Mg3VIr4 (R-3m)

This crystal was derived from Mg3VRh4 (R-3m; itself a constructed crystal) by replacing Rh by Ir.

r2SCAN: meta-GGA DFT (VASP), gave the structure
PBEsol: plane-wave DFT (VASP), relaxed for itself
SevenNet-0: machine-learned potential, relaxed for itself

Computing times, on virtual CPUs of a shared Intel Xeon server
Method | k-points | One run
r2SCAN (VASP) | 10×10×10 | not given
r2SCAN (GPAW) | 10×10×10 | 17 min on 8 CPUs
PBEsol (VASP) | 10×10×10 | not given
SCAN (VASP) | 10×10×10 | not given
SevenNet-0 | n/a | under 1 s on 1 CPU
One run is the wall time to compute the 8-atom cell from scratch, at fixed geometry with those k-points, plus any analysis of its bands, orbitals and charges, which differs between methods.

The density of states is a broadened average over interpolated bands, and can be 20% or more from the value at the Fermi level itself.

The crystal is trigonal (R-3m). Its primitive cell in extended XYZ format, in Å:
8
Lattice="-4.336 0 0 2.168 -3.7551 0 2.168 1.2517 7.0481" pbc="T T T"
Mg 0 0 0
Mg 0 0 5.348
Mg 0 -2.503 1.7
V 2.168 -1.252 3.524
Ir 0 0 2.727
Ir 0 -2.503 4.321
Ir -2.168 -1.252 0.983
Ir 2.168 -1.252 6.065

At 0 K, SevenNet-0 finds no imaginary vibration in a supercell of 32 atoms.

Property | Method and value
Formation energy (eV/atom) | r2SCAN gives −0.516, PBEsol gives −0.377, SevenNet-0 gives −0.418
Volume per atom (Å³) | r2SCAN gives 14.34, PBEsol gives 14.24, SevenNet-0 gives 14.82
Bulk modulus (GPa) | SevenNet-0 gives 207
Density of states at E_F (states/eV per atom) | r2SCAN gives 0.40, PBEsol gives 0.40

It has no band gap in r2SCAN, and the states at the Fermi level are mainly Ir d and V d. In GPAW, r2SCAN gives a formation energy of −0.474 eV/atom.